Relaxed surfaces of Sc12Ni6Al (Im-3)

Miller indices refer to the conventional cell with roughly a = 9.0 Å. A slab's termination, or an adsorbate's site, needn't be the most stable one. Unless it was free, the lattice is the bulk crystal's, which may come from another functional.

A (100) slab with H added as an adsorbate (Al2HNi12Sc24), relaxed in RPBE with the first 23 atoms held:
39
Lattice="9.1134 0 0 0 9.1134 0 0 0 23.1767" pbc="T T F"
Ni 2.333 0 6.156
Sc 0.244 1.513 6.299
Sc 0.244 7.601 6.299
Sc 1.899 4.557 6.562
Sc 7.433 4.557 6.586
Ni 0.096 3.289 7.911
Ni 0.096 5.825 7.911
Al 4.681 4.557 7.998
Sc 6.392 1.81 8.056
Sc 2.988 1.921 8.052
Sc 2.988 7.193 8.052
Sc 6.392 7.304 8.056
Ni 8.103 0 8.172
Ni 1.424 0 8.411
Ni 4.604 0 8.956
Sc 1.83 4.557 9.833
Sc 7.446 4.557 9.804
Sc 0.104 1.698 9.972
Sc 0.104 7.416 9.972
Sc 4.661 2.859 10.68
Sc 4.661 6.254 10.68
Sc 2.889 0 10.848
Sc 6.387 0 10.819
Ni 0.081 4.552 11.693
Ni 5.883 4.554 12.283
Ni 3.45 4.518 12.417
Al 0.113 0.012 12.639
Sc 1.811 2.669 12.601
Sc 7.525 2.699 12.608
Sc 7.479 6.475 12.576
Ni 4.812 7.933 12.648
Sc 1.776 6.371 12.721
Ni 4.63 1.321 12.757
Sc 6.472 0.034 14.093
Sc 2.895 8.999 14.071
Sc 4.562 6.171 14.261
Sc 4.737 3.097 14.369
Ni 6.746 4.659 14.533
H 2.586 6.995 14.61
